Relaxed structures from a DFT study of these cases:
- Ti on Zn's site with added H near the interface of amorphous Al2O3 on amorphous InGaZn4O7
- Ti on Zn's site near the interface of amorphous Al2O3 on amorphous InGaZn4O7

They can include metastable forms and reference structures, such as a clean host or a free molecule. Learned potentials proposed many of the starting structures, and made any amorphous part.

A periodic cell (Al52Ga11HIn11O155TiZn43, net moment 1 μB), relaxed in r2SCAN:
274
Lattice="11 0 0 0 11 0 0 0 25.5228" pbc="T T T"
Al 3.609 1.349 0.039
Zn 3.544 4.38 0.045
Zn 0.545 1.324 0.225
O 5.491 3.868 0.159
O 8.554 7.756 0.174
Al 10.671 4.567 0.344
Zn 2.232 6.97 0.393
Zn 10.506 7.89 0.43
Zn 5.078 8.634 0.396
Ga 6.633 0.5 0.51
O 7.001 9.731 0.589
In 7.556 5.816 0.669
O 3.195 8.843 0.793
Zn 8.606 2.309 1.417
O 2.984 5.591 1.441
O 6.007 7.203 1.435
O 3.94 1.88 1.692
O 10.406 1.554 1.838
O 6.86 1.375 2.111
O 7.735 3.985 2.05
O 10.841 4.466 2.134
O 0.874 7.599 2.067
In 7.744 8.455 2.139
In 5.676 3.196 2.275
Zn 4.458 6.51 2.382
Zn 1.347 5.685 2.588
O 8.691 6.595 2.55
Zn 2.351 8.902 2.643
Zn 10.706 10.905 2.824
Ga 3.046 0.965 3.047
O 9.536 9.358 3.008
O 1.668 10.694 3.036
Zn 0.329 2.779 3.176
O 4.871 4.876 3.336
Zn 10.505 7.681 3.499
In 8.942 4.811 3.617
O 3.801 7.91 3.613
O 6.965 9.582 3.689
Zn 6.343 0.606 3.825
O 2.159 2.445 3.806
O 4.418 10.973 3.776
O 5.441 2.484 4.412
Zn 5.224 9.013 4.422
O 1.927 5.484 4.461
O 10.195 3.384 4.714
In 3.411 3.87 4.692
Ga 8.666 10.024 4.658
O 10.298 0.181 4.819
Zn 5.752 5.786 4.825
O 0.984 8.426 4.795
O 9.947 6.382 5.03
Zn 2.634 7.294 5.076
Zn 1.083 10.391 5.198
O 7.572 5.022 5.256
O 7.673 0.466 5.356
Zn 4.356 0.671 5.622
O 6.394 7.416 5.562
In 0.352 4.858 5.783
Zn 9.457 1.631 5.897
Ga 8.171 6.874 5.883
O 8.924 8.714 5.96
O 2.51 0.356 6.136
O 4.668 4.702 6.098
In 6.467 3.271 6.16
O 4.996 9.802 6.206
In 10.849 8.027 6.542
O 1.861 3.653 6.685
O 3.309 7.727 6.831
Zn 6.614 10.829 6.88
Zn 1.549 1.724 6.99
O 5.434 1.498 7.061
O 8.225 2.516 7.138
Zn 5.382 8.146 7.198
Zn 2.977 9.676 7.293
O 0.885 9.585 7.399
O 0.568 6.247 7.463
O 10.745 1.55 7.593
O 8.709 6.801 7.72
Zn 4.688 5.144 7.98
O 6.252 4.043 8.21
Zn 2.363 6.846 8.226
O 6.746 9.641 8.396
Zn 9.716 2.922 8.528
Ga 1.981 3.9 8.546
O 5.646 6.777 8.538
Zn 4.226 1.243 8.555
Zn 0.105 10.887 8.58
Zn 6.999 2.33 8.747
Zn 7.337 5.599 8.721
O 2.579 2.19 8.925
In 8.408 8.564 8.9
O 3.895 10.343 8.912
Zn 10.243 5.798 8.96
O 3.14 5.181 9.155
O 8.814 4.501 9.389
O 0.408 4.11 9.451
O 9.557 10.149 9.654
O 5.679 1.442 9.918
O 2.274 7.779 9.852
Zn 5.704 10.272 10.037
O 8.58 2.068 10.058
O 1.208 0.026 10.217
O 7.676 7.122 10.305
O 10.336 7.152 10.424
Zn 5.577 7.31 10.371
In 2.876 9.643 10.643
Ga 8.587 0.387 10.776
In 2.162 1.754 10.992
Ga 8.404 3.703 11.098
Ga 1.054 7.3 11.096
Zn 3.456 5.141 11.204
O 4.785 8.85 11.231
Zn 10.878 10.079 11.344
O 7.148 10.487 11.328
Ga 5.409 2.489 11.382
O 6.595 3.927 11.385
Zn 0.331 4.466 11.399
O 3.719 3.228 11.582
O 3.49 0.337 11.809
Ti 8.779 7.081 11.834
O 9.491 5.104 11.887
O 4.95 6.171 11.903
O 1.209 8.875 12.043
O 0.679 2.708 12.135
O 1.677 5.793 12.064
O 9.772 0.39 12.179
H 7.269 7.949 12.253
O 9.494 8.571 12.625
O 8.482 2.676 12.848
Zn 6.398 5.308 12.81
Zn 7.57 9.488 12.908
Zn 4.702 7.846 12.969
O 5.637 1.641 13.133
Ga 10.186 1.96 13.104
Al 4.118 0.535 13.418
O 8.019 6.295 13.616
Zn 0.12 8.591 13.694
Zn 9.668 5.276 13.871
O 2.966 7.538 13.869
Zn 4.295 3.263 14.017
Al 1.989 6.066 14.032
Ga 7.121 2.447 14.071
Zn 1.559 2.699 14.15
O 2.723 4.433 14.229
O 0.201 6.675 14.239
O 3.177 1.667 14.28
O 6.2 4.092 14.338
O 6.106 8.161 14.323
O 4.208 9.998 14.341
O 0.213 1.23 14.386
O 10.526 3.713 14.397
O 7.193 10.464 14.574
Al 2.868 8.918 14.949
O 1.255 9.637 14.863
Al 7.507 7.322 15.056
Al 5.736 9.686 15.312
Al 0.359 0.006 15.558
O 7.78 1.825 15.686
O 9.029 7.82 15.839
Al 8.106 0.117 15.909
O 9.712 10.398 15.925
O 4.366 5.679 16.025
O 1.81 5.991 15.985
O 4.587 3.219 16.131
Al 10.736 3.741 16.124
Al 2.958 4.427 16.144
Al 5.891 4.719 16.083
Al 0.172 6.686 16.073
O 1.482 3.245 16.257
O 6.906 6.282 16.318
O 5.322 0.109 16.566
O 10.06 5.391 16.564
O 3.206 8.406 16.592
O 6.447 8.883 16.762
O 7.384 4.056 16.977
Al 9.729 8.956 16.963
O 0.879 0.53 17.071
Al 4.819 1.75 17.085
O 0.329 8.175 17.068
O 9.836 2.792 17.23
Al 3.53 6.474 17.427
Al 1.604 1.987 17.536
Al 7.947 2.426 17.513
Al 8.46 5.361 17.505
O 7.751 0.072 17.691
Al 1.928 8.639 17.829
O 3.274 1.512 17.927
O 3.07 4.71 17.932
Al 6.434 7.466 17.879
Al 6.109 10.254 18.014
O 6.137 2.283 18.192
O 5.028 6.551 18.463
O 7.781 6.59 18.62
O 2.423 7.183 18.625
O 9.454 9.417 18.661
O 2.218 10.027 18.832
O 1.079 2.935 18.922
O 8.764 1.899 19.125
Al 10.173 3.066 19.096
O 9.164 4.567 19.057
O 5.988 8.823 19.116
Al 8.951 0.139 19.25
O 5.087 0.122 19.344
Al 3.328 0.332 19.255
Al 2.502 4.174 19.494
Al 5.735 3.065 19.706
O 6.45 4.658 20.044
O 3.932 3.082 20.097
O 1.126 5.291 20.063
Al 5.193 5.899 20.103
O 0.722 8.404 20.127
Al 9.993 8.48 20.054
Al 8.205 5.594 20.155
O 10.666 0.247 20.253
Al 2.013 6.952 20.336
Al 1.174 10.133 20.419
O 9.378 6.953 20.481
O 7.743 10.788 20.545
O 3.56 5.561 20.638
Al 5.027 8.622 20.592
O 2.437 0.41 20.788
Al 6.099 0.33 20.895
O 10.513 3.031 20.937
O 3.294 8.324 20.983
O 5.902 2.058 21.148
O 5.845 7.136 21.203
Al 0.551 4.365 21.42
O 9.505 9.17 21.63
Al 10.731 1.43 21.662
O 5.285 9.963 21.678
Al 4.256 2.618 21.844
O 2.167 3.756 22.035
O 8.35 5.534 22.025
O 1.817 6.634 22.143
Al 9.021 7.284 22.194
Al 8.398 10.469 22.219
O 0.939 10.053 22.353
O 9.221 1.117 22.51
Al 3.271 5.322 22.513
Al 2.338 0.308 22.583
O 3.954 1.133 22.764
O 4.704 4.075 22.806
Al 2.958 8.058 22.76
O 1.054 1.606 22.922
O 6.825 0.313 22.979
O 10.768 4.808 22.962
O 7.623 7.927 23.011
Al 5.964 7.205 23.098
O 4.198 6.818 23.166
Al 8.938 4.57 23.344
O 10.426 7.487 23.284
O 7.537 3.366 23.395
Al 10.61 9.302 23.38
Al 5.053 10.548 23.398
Al 7.89 1.648 23.546
O 3.243 9.836 23.494
Al 0.809 6.346 23.668
Al 1.628 3.251 23.767
O 8.954 9.94 23.887
Al 6.024 4.204 24.003
O 2.262 5.077 24.086
O 5.746 8.858 24.108
O 6.525 5.866 24.215
O 1.928 7.854 24.239
Al 7.692 8.884 24.561
O 3.013 2.728 24.738
Al 2.11 9.564 25.023
O 5.038 0.407 25.083
O 0.383 3.146 25.103
O 9.062 4.723 25.124
O 0.287 9.534 25.088
O 8.01 1.464 25.271
O 0.33 6.133 25.429
O 2.166 0.319 25.502

A periodic cell (Al52Ga11HIn11O155TiZn43, charge +1), relaxed in r2SCAN:
274
Lattice="11 0 0 0 11 0 0 0 25.5228" pbc="T T T"
O 2.184 0.314 0.009
Zn 3.579 4.397 0.042
Al 3.626 1.343 0.058
Zn 0.559 1.319 0.189
O 5.521 3.877 0.164
O 8.571 7.757 0.175
Al 10.685 4.575 0.345
Zn 2.26 6.961 0.373
Zn 10.523 7.899 0.414
Zn 5.102 8.634 0.387
Ga 6.651 0.49 0.511
O 7.009 9.72 0.595
In 7.568 5.817 0.657
O 3.222 8.838 0.798
Zn 8.64 2.268 1.419
O 3.009 5.602 1.44
O 6.023 7.2 1.44
O 3.984 1.828 1.724
O 10.448 1.531 1.841
O 7.78 3.951 2.028
O 6.893 1.338 2.124
O 10.874 4.453 2.139
O 0.914 7.589 2.092
In 7.769 8.443 2.131
In 5.726 3.173 2.251
Zn 4.478 6.516 2.384
O 8.691 6.57 2.545
Zn 1.383 5.678 2.582
Zn 2.409 8.873 2.636
Zn 10.724 10.874 2.801
O 9.57 9.33 3.001
Ga 3.099 0.922 3.078
O 1.703 10.658 3.062
Zn 0.381 2.747 3.16
O 4.863 4.844 3.289
Zn 10.53 7.655 3.498
In 8.998 4.765 3.569
O 3.85 7.904 3.655
O 7.006 9.572 3.69
O 2.194 2.391 3.836
Zn 6.339 0.613 3.858
O 4.431 10.924 3.876
O 5.505 2.499 4.355
O 1.981 5.441 4.454
Zn 5.341 8.93 4.482
O 10.247 3.344 4.695
In 3.467 3.814 4.667
Ga 8.683 9.995 4.655
O 10.322 0.134 4.823
Zn 5.789 5.68 4.756
O 0.991 8.373 4.846
O 9.994 6.305 4.974
Zn 2.651 7.262 5.075
Zn 1.108 10.333 5.11
O 7.598 4.93 5.189
O 7.718 0.468 5.346
O 6.416 7.303 5.502
Zn 4.31 0.409 5.744
In 0.391 4.819 5.746
Ga 8.201 6.732 5.827
Zn 9.478 1.61 5.896
O 8.925 8.614 5.911
In 6.475 3.195 6.147
O 4.683 4.667 6.092
O 2.446 0.208 6.213
O 5.271 9.706 6.329
In 10.821 7.966 6.567
O 1.829 3.583 6.682
O 3.337 7.707 6.843
Zn 6.7 10.933 6.94
O 5.315 1.492 6.998
Zn 1.526 1.653 7.015
O 8.254 2.534 7.115
Zn 5.354 7.923 7.132
O 0.604 6.187 7.428
Zn 2.844 9.579 7.436
O 10.714 1.497 7.615
O 8.731 6.555 7.628
O 0.864 9.398 7.573
Zn 4.657 4.977 8.012
O 6.203 3.862 8.217
Zn 2.359 6.796 8.224
Ga 1.907 3.868 8.538
In 8.02 8.676 8.499
Zn 4.189 1.302 8.552
Zn 9.649 2.892 8.564
Zn 7.313 5.433 8.569
O 5.676 6.627 8.565
Zn 0.058 10.824 8.565
Zn 6.958 2.129 8.774
O 7.166 10.991 8.83
O 2.507 2.164 8.926
Zn 10.179 5.76 8.891
O 3.856 10.369 8.91
O 3.097 5.128 9.14
O 0.32 4.093 9.408
O 8.728 4.506 9.473
O 9.587 9.932 9.592
O 2.341 7.72 9.871
O 5.482 1.5 10.07
O 8.571 2.034 10.122
Zn 5.547 10.462 10.098
O 1.157 0.006 10.23
Ga 8.432 0.197 10.337
Zn 5.501 7.28 10.352
O 10.386 7 10.47
In 2.818 9.635 10.655
O 7.542 7.372 10.802
In 2.128 1.723 11.002
Ga 8.338 3.65 11.145
Ga 1.108 7.24 11.102
Zn 3.423 5.156 11.239
O 4.771 8.887 11.163
H 7.235 9.207 11.177
Zn 10.772 9.978 11.223
O 6.545 3.951 11.444
Zn 0.291 4.423 11.382
O 7.174 10.161 11.403
Ga 5.305 2.589 11.484
O 3.591 3.253 11.601
O 3.439 0.304 11.84
Ti 8.945 6.982 11.768
O 9.481 5.015 11.92
O 4.902 6.208 11.922
O 0.535 2.619 12.037
O 1.135 8.848 11.993
O 9.496 0.215 12.062
O 1.652 5.74 12.072
O 9.402 8.528 12.693
Zn 6.382 5.37 12.826
Ga 10.085 1.768 12.913
O 8.454 2.647 12.916
Zn 4.728 7.926 12.96
Zn 8.204 10.027 13.124
O 5.562 1.681 13.208
Al 4.029 0.564 13.455
O 8.021 6.332 13.56
Zn 0.122 8.599 13.679
O 2.964 7.571 13.845
Zn 9.619 5.249 13.899
Zn 1.413 2.756 14.139
Zn 4.242 3.252 14.107
Al 1.983 6.084 14.051
O 3.029 1.694 14.247
Ga 7.089 2.482 14.153
O 2.709 4.455 14.241
O 0.196 6.711 14.215
O 6.247 8.315 14.158
O 0.076 1.196 14.284
O 6.195 4.138 14.357
O 4.208 10.024 14.352
O 10.644 3.827 14.455
O 7.243 10.658 14.619
O 1.253 9.676 14.822
Al 7.537 7.391 14.98
Al 2.863 8.938 14.954
Al 5.793 9.76 15.238
Al 0.344 0.042 15.517
O 7.771 1.927 15.79
O 9.051 7.877 15.804
Al 8.111 0.227 16.027
O 4.333 5.716 16.015
O 1.782 6.028 15.982
Al 0.155 6.761 16.047
O 9.695 10.458 15.95
O 4.582 3.248 16.14
Al 5.888 4.813 16.076
Al 10.783 3.846 16.179
Al 2.942 4.461 16.152
O 6.843 6.396 16.235
O 1.498 3.277 16.284
O 5.349 0.183 16.544
O 10.075 5.479 16.612
O 3.184 8.426 16.595
O 6.412 8.932 16.704
O 0.893 0.587 17.007
O 7.375 4.185 17.002
Al 9.723 9.001 16.969
Al 4.843 1.799 17.118
O 0.329 8.236 17.056
O 9.839 2.909 17.258
Al 3.517 6.51 17.428
Al 1.623 2.015 17.54
Al 7.954 2.575 17.557
Al 8.52 5.406 17.558
O 7.733 0.046 17.757
Al 6.421 7.49 17.812
Al 1.918 8.673 17.839
O 3.287 1.543 17.941
O 3.061 4.748 17.936
Al 6.079 10.27 17.987
O 6.16 2.359 18.216
O 5.033 6.561 18.437
O 7.775 6.638 18.593
O 2.419 7.217 18.634
O 9.475 9.448 18.673
O 2.2 10.072 18.83
O 1.089 2.949 18.937
O 8.782 1.925 19.114
Al 10.191 3.096 19.123
O 9.155 4.595 19.103
O 5.953 8.838 19.075
O 5.09 0.157 19.33
Al 8.942 0.162 19.263
Al 3.328 0.361 19.263
Al 2.508 4.198 19.495
Al 5.736 3.11 19.737
O 3.936 3.112 20.108
O 6.453 4.703 20.068
O 1.132 5.305 20.078
Al 5.192 5.943 20.089
O 0.727 8.425 20.143
Al 9.998 8.513 20.067
Al 8.179 5.639 20.174
O 10.673 0.27 20.269
Al 2.017 6.974 20.344
Al 1.177 10.158 20.43
O 9.35 6.996 20.482
O 3.568 5.588 20.641
Al 5.03 8.655 20.58
O 7.752 10.811 20.567
O 2.449 0.429 20.802
Al 6.103 0.357 20.877
O 10.526 3.046 20.96
O 3.3 8.349 20.985
O 5.9 2.08 21.162
O 5.855 7.173 21.194
Al 0.572 4.375 21.437
Al 10.742 1.443 21.682
O 9.523 9.195 21.652
O 5.288 9.997 21.668
Al 4.244 2.638 21.857
O 8.367 5.558 22.04
O 2.189 3.763 22.055
O 1.83 6.648 22.151
Al 9.035 7.304 22.205
Al 8.403 10.487 22.238
O 0.952 10.072 22.367
O 9.233 1.132 22.53
Al 3.287 5.343 22.518
Al 2.351 0.321 22.595
O 3.957 1.156 22.789
O 4.711 4.09 22.821
Al 2.971 8.078 22.761
O 6.835 0.326 23.002
O 1.067 1.617 22.95
O 10.79 4.825 22.976
O 7.634 7.944 23.014
Al 5.975 7.226 23.091
O 4.21 6.837 23.166
Al 8.959 4.582 23.345
O 10.438 7.503 23.297
O 7.555 3.382 23.402
Al 10.618 9.321 23.384
Al 5.069 10.569 23.398
O 3.257 9.849 23.503
Al 7.898 1.664 23.556
Al 0.82 6.359 23.671
Al 1.649 3.262 23.787
O 8.966 9.954 23.907
Al 6.042 4.218 23.999
O 2.283 5.092 24.1
O 5.758 8.873 24.102
O 6.529 5.884 24.218
O 1.94 7.868 24.244
Al 7.705 8.891 24.564
O 3.018 2.735 24.788
Al 2.129 9.569 25.03
O 5.053 0.41 25.093
O 0.39 3.152 25.111
O 9.08 4.74 25.125
O 0.302 9.548 25.102
O 8.024 1.464 25.279
O 0.349 6.144 25.442

A periodic cell (Al52Ga11HIn11O155TiZn43, charge +2, net moment 1 μB), relaxed in r2SCAN:
274
Lattice="11 0 0 0 11 0 0 0 25.5228" pbc="T T T"
O 2.176 0.31 0.015
Al 3.615 1.343 0.041
Zn 3.565 4.383 0.037
Zn 0.548 1.315 0.203
O 5.508 3.878 0.156
O 8.559 7.755 0.2
Al 10.675 4.571 0.34
Zn 2.283 6.931 0.325
Zn 10.521 7.893 0.401
Zn 5.093 8.643 0.388
Ga 6.644 0.497 0.507
In 7.552 5.824 0.643
O 7.004 9.727 0.609
O 3.206 8.823 0.784
Zn 8.616 2.312 1.402
O 2.991 5.592 1.443
O 6.021 7.204 1.453
O 3.959 1.861 1.704
O 10.414 1.552 1.844
O 7.747 3.995 2.038
O 6.873 1.367 2.119
O 10.837 4.465 2.14
O 0.861 7.605 2.085
In 5.696 3.19 2.243
In 7.741 8.458 2.159
Zn 4.457 6.523 2.37
Zn 1.344 5.7 2.555
O 8.72 6.615 2.614
Zn 2.347 8.886 2.596
Zn 10.65 10.903 2.812
Ga 3.058 0.956 3.04
O 1.66 10.689 3.025
O 9.516 9.353 3.082
Zn 0.344 2.777 3.166
O 4.871 4.867 3.299
Zn 10.472 7.649 3.474
In 8.955 4.789 3.597
O 3.799 7.917 3.621
O 6.965 9.58 3.732
Zn 6.337 0.625 3.841
O 2.162 2.413 3.837
O 4.401 10.966 3.844
O 5.461 2.497 4.383
O 1.918 5.466 4.446
Zn 5.22 9.022 4.411
In 3.43 3.865 4.649
O 10.204 3.383 4.717
Ga 8.65 10.007 4.725
Zn 5.802 5.728 4.753
O 0.981 8.439 4.816
O 10.295 0.161 4.853
Zn 2.611 7.273 5.041
Zn 1.124 10.407 5.03
O 9.94 6.421 5.099
O 7.599 4.967 5.267
O 7.668 0.479 5.382
O 6.423 7.351 5.53
Zn 4.295 0.551 5.694
In 0.355 4.851 5.774
Zn 9.44 1.617 5.915
Ga 8.182 6.806 5.902
In 6.444 3.229 6.139
O 4.668 4.717 6.069
O 8.87 8.742 6.149
O 2.437 0.248 6.191
O 5.069 9.715 6.278
In 10.865 8.045 6.537
O 1.83 3.617 6.688
O 3.267 7.659 6.831
Zn 6.606 10.841 6.901
O 5.369 1.48 7.048
Zn 1.508 1.696 6.967
Zn 5.252 7.931 7.047
O 8.21 2.521 7.166
Zn 2.9 9.604 7.355
O 0.528 6.223 7.474
O 10.718 1.487 7.622
O 0.921 9.36 7.692
O 8.618 6.712 7.787
Zn 4.633 5.112 7.956
O 6.15 3.948 8.207
Zn 2.274 6.848 8.256
Ga 1.947 3.874 8.542
O 5.718 6.763 8.541
Zn 4.19 1.271 8.561
Zn 9.697 2.886 8.551
Zn 7.281 5.447 8.621
O 6.992 10.13 8.648
Zn 0.137 10.846 8.592
Zn 6.959 2.249 8.732
In 8.347 8.606 8.678
O 2.541 2.173 8.944
Zn 10.214 5.74 8.931
O 3.832 10.361 8.91
O 3.108 5.164 9.14
O 0.353 4.071 9.428
O 8.746 4.487 9.441
O 9.607 10.022 9.684
O 2.409 7.709 9.932
O 5.664 1.399 9.98
Zn 5.566 10.341 10.02
O 8.533 1.995 10.066
O 1.176 0.04 10.277
Zn 5.466 7.309 10.334
O 10.424 7.026 10.49
Ga 8.557 0.264 10.599
O 7.665 7.544 10.616
In 2.839 9.649 10.656
In 2.16 1.755 11.024
Ga 8.364 3.644 11.131
Ga 1.154 7.249 11.142
Zn 3.476 5.135 11.204
O 4.801 8.896 11.194
H 7.293 9.296 11.184
Ga 5.381 2.495 11.416
O 6.562 3.926 11.372
Zn 0.337 4.424 11.389
Zn 10.867 10.091 11.368
O 7.212 10.24 11.445
O 3.694 3.226 11.564
Ti 8.96 7.015 11.74
O 3.501 0.326 11.807
O 9.504 5.026 11.886
O 4.952 6.209 11.893
O 1.169 8.854 12.038
O 0.597 2.65 12.1
O 1.7 5.728 12.072
O 9.575 0.287 12.219
O 9.426 8.531 12.682
Zn 6.392 5.314 12.796
O 8.428 2.63 12.858
Zn 4.753 7.909 12.974
O 5.634 1.625 13.145
Ga 10.134 1.951 13.116
Zn 8.243 10.008 13.197
Al 4.109 0.524 13.427
O 8.021 6.34 13.486
Zn 0.137 8.552 13.712
O 2.985 7.538 13.84
Zn 9.639 5.249 13.874
Al 2.011 6.051 14.039
Ga 7.093 2.448 14.136
Zn 4.288 3.248 14.075
O 6.279 8.311 14.15
Zn 1.528 2.673 14.17
O 2.709 4.405 14.223
O 0.193 6.641 14.186
O 0.209 1.145 14.299
O 3.151 1.656 14.259
O 6.197 4.109 14.331
O 4.231 9.982 14.336
O 10.472 3.658 14.401
O 7.24 10.656 14.632
O 1.266 9.618 14.857
Al 7.55 7.363 14.96
Al 2.886 8.9 14.959
Al 5.807 9.741 15.252
Al 0.366 10.991 15.548
O 7.799 1.914 15.76
O 9.083 7.837 15.76
O 1.782 5.995 15.948
O 9.699 10.419 15.926
Al 8.126 0.216 16.032
O 4.332 5.694 15.993
Al 0.153 6.711 16.036
O 4.59 3.234 16.128
Al 10.731 3.752 16.129
Al 2.943 4.436 16.142
Al 5.887 4.785 16.07
O 1.469 3.244 16.241
O 6.854 6.363 16.202
O 5.348 0.153 16.543
O 10.058 5.407 16.527
O 3.198 8.385 16.598
O 6.463 8.918 16.704
O 0.872 0.561 17.041
O 7.371 4.151 16.99
Al 9.722 8.96 16.96
Al 4.835 1.778 17.105
O 0.325 8.183 17.054
O 9.826 2.845 17.257
Al 3.533 6.488 17.422
Al 1.61 1.999 17.539
Al 8.518 5.373 17.53
Al 7.939 2.536 17.567
O 7.738 0.07 17.754
Al 6.43 7.475 17.808
Al 1.919 8.637 17.843
O 3.278 1.526 17.922
O 3.054 4.724 17.916
Al 6.09 10.261 17.995
O 6.148 2.338 18.205
O 5.051 6.525 18.418
O 7.796 6.624 18.556
O 2.429 7.183 18.628
O 9.463 9.436 18.653
O 2.211 10.046 18.816
O 1.083 2.947 18.919
O 8.764 1.926 19.14
Al 10.188 3.081 19.122
O 9.173 4.59 19.073
O 5.941 8.818 19.061
O 5.092 0.143 19.328
Al 8.947 0.16 19.271
Al 3.33 0.343 19.251
Al 2.506 4.189 19.487
Al 5.735 3.098 19.729
O 6.463 4.691 20.049
O 3.933 3.104 20.095
O 1.13 5.293 20.069
Al 5.197 5.927 20.085
O 0.722 8.413 20.113
Al 9.991 8.507 20.056
Al 8.19 5.624 20.154
O 10.667 0.258 20.255
Al 2.015 6.957 20.337
Al 1.177 10.143 20.415
O 9.336 6.994 20.469
O 3.568 5.58 20.629
Al 5.022 8.645 20.575
O 7.744 10.792 20.56
O 2.442 0.421 20.784
Al 6.1 0.349 20.886
O 10.528 3.036 20.952
O 3.291 8.341 20.974
O 5.895 2.074 21.155
O 5.851 7.164 21.185
Al 0.571 4.365 21.431
O 9.52 9.187 21.645
Al 10.736 1.431 21.675
O 5.284 9.982 21.666
Al 4.238 2.634 21.848
O 2.188 3.757 22.049
O 8.37 5.544 22.025
O 1.822 6.637 22.141
Al 9.024 7.295 22.195
Al 8.394 10.475 22.234
O 0.95 10.058 22.349
O 9.225 1.12 22.52
Al 3.284 5.338 22.511
Al 2.345 0.314 22.578
Al 2.959 8.076 22.749
O 3.953 1.146 22.774
O 4.708 4.088 22.808
O 1.061 1.608 22.939
O 6.826 0.322 22.99
O 10.788 4.809 22.974
O 7.63 7.934 23.017
Al 5.967 7.224 23.087
O 4.202 6.839 23.158
Al 8.954 4.573 23.338
O 10.426 7.492 23.291
O 7.549 3.378 23.395
Al 10.611 9.313 23.372
Al 5.061 10.563 23.394
Al 7.892 1.659 23.546
O 3.249 9.846 23.497
Al 0.809 6.351 23.659
Al 1.636 3.255 23.778
O 8.956 9.944 23.903
Al 6.035 4.214 23.99
O 2.28 5.092 24.096
O 5.758 8.871 24.108
O 6.519 5.881 24.212
O 1.925 7.867 24.227
Al 7.698 8.885 24.57
O 3.013 2.729 24.762
Al 2.116 9.566 25.019
O 5.045 0.406 25.091
O 0.387 3.146 25.114
O 9.068 4.737 25.122
O 0.291 9.547 25.088
O 8.014 1.471 25.274
O 0.348 6.136 25.436
